Relaxed structures: P-6m2 MoP(10-10) on Fm-3m Na2O(111)

6 cells of MoP(10-10) on 5 of Na2O(111), with [1-210] along [1-21]; the film is strained by +3.6% and +1.2% in the plane and −1.2% along its normal. The learned potential PET-MAD placed the film on the substrate, for up to three pairs of terminations. DFT then relaxed up to 6 Å on each side of the interface, with the rest of the substrate held and the rest of the film rigid, and the same atoms of each slab alone.

The interface (30 Mo, 60 Na, 30 O and 30 P atoms), relaxed in r2SCAN+rVV10:
150
Lattice="0 6.6883 0 -9.6538 -3.3442 0 0 0 44.8" pbc="T T F"
Na -7.717 -0.005 6.572
Na -3.856 -0.005 6.572
Na -9.648 3.339 6.572
Na -5.787 3.339 6.572
Na -1.925 3.339 6.572
O -7.718 -2.231 7.394
O -9.649 1.113 7.394
O -5.787 1.113 7.394
O -1.926 1.113 7.394
O -3.856 4.457 7.394
Na -9.648 -1.116 8.2
Na -5.786 -1.116 8.2
Na -7.717 2.228 8.2
Na -3.855 2.228 8.2
Na -1.925 5.572 8.2
Na -7.723 -2.232 9.777
Na -5.792 1.112 9.777
Na -1.931 1.112 9.777
Na -3.862 4.456 9.777
Na 0 4.456 9.777
O -9.651 -1.116 10.556
O -5.789 -1.116 10.556
O -7.72 2.228 10.556
O -3.859 2.228 10.556
O -1.928 5.572 10.556
Na -7.723 0 11.344
Na -3.862 0 11.344
Na 0 0 11.344
Na -5.792 3.344 11.344
Na -1.931 3.344 11.344
Na -5.792 -1.115 12.921
Na -7.723 2.229 12.921
Na -3.862 2.229 12.921
Na 0 2.229 12.921
Na -1.931 5.574 12.921
O -7.723 0 13.709
O -3.862 0 13.709
O 0 0 13.709
O -5.792 3.344 13.709
O -1.931 3.344 13.709
Na -7.723 -2.229 14.497
Na -5.792 1.115 14.497
Na -1.931 1.115 14.497
Na -3.862 4.459 14.497
Na 0 4.459 14.497
Na -7.723 0 16.074
Na -3.862 0 16.074
Na 0 0 16.074
Na -5.792 3.344 16.074
Na -1.931 3.344 16.074
O -7.723 -2.229 16.862
O -5.792 1.115 16.862
O -1.931 1.115 16.862
O -3.862 4.459 16.862
O 0 4.459 16.862
Na -5.792 -1.115 17.65
Na -7.723 2.229 17.65
Na -3.862 2.229 17.65
Na 0 2.229 17.65
Na -1.931 5.574 17.65
Na -7.724 -2.221 19.232
Na -5.794 1.123 19.231
Na -1.932 1.123 19.231
Na -3.863 4.467 19.232
Na -0.002 4.467 19.232
O -5.795 -1.104 20.009
O -7.724 2.24 20.009
O -3.863 2.243 20.009
O -0.002 2.243 20.009
O -1.933 5.582 20.009
Na -7.724 0.011 20.799
Na -3.865 0.017 20.795
Na -0.002 0.017 20.795
Na -5.795 3.356 20.799
Na -1.933 3.353 20.803
Na -9.65 -1.086 22.417
Na -5.785 -1.097 22.413
Na -7.737 2.248 22.411
Na -3.871 2.258 22.418
Na -1.934 5.589 22.406
O -7.723 0.024 23.129
O -3.863 0.028 23.113
O -0.005 0.028 23.112
O -5.798 3.368 23.129
O -1.934 3.368 23.14
Na -1.934 1.124 24.042
Na -7.716 -2.209 24.067
Na -5.808 1.136 24.066
Na -3.854 4.504 24.111
Na -0.014 4.504 24.11
P -8.383 -0.524 26.546
P -5.162 -0.538 26.536
P -1.939 -0.547 26.528
P -8.373 2.808 26.534
P -5.155 2.822 26.544
P -1.943 2.826 26.549
Mo -6.782 -2.198 27.539
Mo -6.753 1.148 27.539
Mo -3.543 1.145 27.538
Mo -0.34 1.144 27.538
Mo -3.556 4.49 27.541
Mo -0.324 4.491 27.541
P -8.376 -2.198 29.348
P -5.158 1.146 29.348
P -1.94 1.145 29.345
P -8.377 1.146 29.355
P -5.159 4.49 29.356
P -1.941 4.49 29.359
Mo -6.767 -0.526 30.238
Mo -3.549 -0.519 30.237
Mo -6.768 2.818 30.237
Mo -3.55 2.811 30.237
Mo -0.332 2.812 30.238
Mo -0.332 6.169 30.236
P -8.377 -0.526 32.09
P -5.159 -0.526 32.09
P -1.941 -0.526 32.09
P -8.377 2.818 32.09
P -5.159 2.818 32.09
P -1.941 2.818 32.09
Mo -6.768 -2.198 32.995
Mo -6.768 1.147 32.995
Mo -3.55 1.147 32.995
Mo -0.332 1.147 32.995
Mo -3.55 4.491 32.995
Mo -0.332 4.491 32.995
P -8.381 -2.198 34.859
P -8.381 1.146 34.859
P -5.164 1.146 34.859
P -1.946 1.146 34.859
P -5.164 4.49 34.859
P -1.946 4.49 34.859
Mo -6.769 -0.527 35.753
Mo -3.551 -0.527 35.753
Mo -6.769 2.818 35.753
Mo -3.551 2.818 35.753
Mo -0.333 2.818 35.753
Mo -0.333 6.162 35.753
P -8.378 -0.53 37.669
P -5.16 -0.53 37.669
P -1.942 -0.53 37.669
P -8.378 2.814 37.669
P -5.16 2.814 37.669
P -1.942 2.814 37.669
Mo -6.769 -2.202 38.289
Mo -6.769 1.143 38.289
Mo -3.551 1.143 38.289
Mo -0.333 1.143 38.289
Mo -3.551 4.487 38.289
Mo -0.333 4.487 38.289

The strained slab of P-6m2 MoP(10-10) alone (30 Mo and 30 P atoms), relaxed in r2SCAN+rVV10:
60
Lattice="0 6.6883 0 -9.6538 -3.3442 0 0 0 25.6" pbc="T T F"
P -8.386 -0.496 6.966
P -5.168 -0.497 6.966
P -1.936 -0.495 6.965
P -8.369 2.848 6.966
P -5.161 2.848 6.977
P -1.936 2.849 6.977
Mo -6.768 -2.166 7.953
Mo -6.768 1.175 7.953
Mo -3.552 1.168 7.952
Mo -0.333 1.173 7.953
Mo -3.55 4.528 7.952
Mo -0.333 4.523 7.953
P -8.378 -2.168 9.768
P -8.378 1.176 9.768
P -5.159 1.175 9.766
P -1.944 1.175 9.766
P -5.158 4.521 9.765
P -1.943 4.521 9.766
Mo -6.769 -0.497 10.652
Mo -3.551 -0.496 10.651
Mo -6.768 2.849 10.652
Mo -3.551 2.848 10.652
Mo -0.333 2.848 10.652
Mo -0.333 6.193 10.652
P -8.378 -0.496 12.505
P -5.16 -0.496 12.505
P -1.942 -0.496 12.505
P -8.378 2.848 12.505
P -5.16 2.848 12.505
P -1.942 2.848 12.505
Mo -6.769 -2.168 13.41
Mo -6.769 1.176 13.41
Mo -3.551 1.176 13.41
Mo -0.333 1.176 13.41
Mo -3.551 4.52 13.41
Mo -0.333 4.52 13.41
P -8.382 -2.169 15.273
P -8.382 1.175 15.273
P -5.164 1.175 15.273
P -1.946 1.175 15.273
P -5.164 4.52 15.273
P -1.946 4.52 15.273
Mo -6.769 -0.497 16.168
Mo -3.552 -0.497 16.168
Mo -6.769 2.847 16.168
Mo -3.552 2.847 16.168
Mo -0.334 2.847 16.168
Mo -0.334 6.191 16.168
P -8.379 -0.5 18.084
P -5.161 -0.5 18.084
P -1.943 -0.5 18.084
P -8.379 2.844 18.084
P -5.161 2.844 18.084
P -1.943 2.844 18.084
Mo -6.77 -2.172 18.704
Mo -6.77 1.172 18.704
Mo -3.552 1.172 18.704
Mo -0.334 1.172 18.704
Mo -3.552 4.516 18.704
Mo -0.334 4.516 18.704
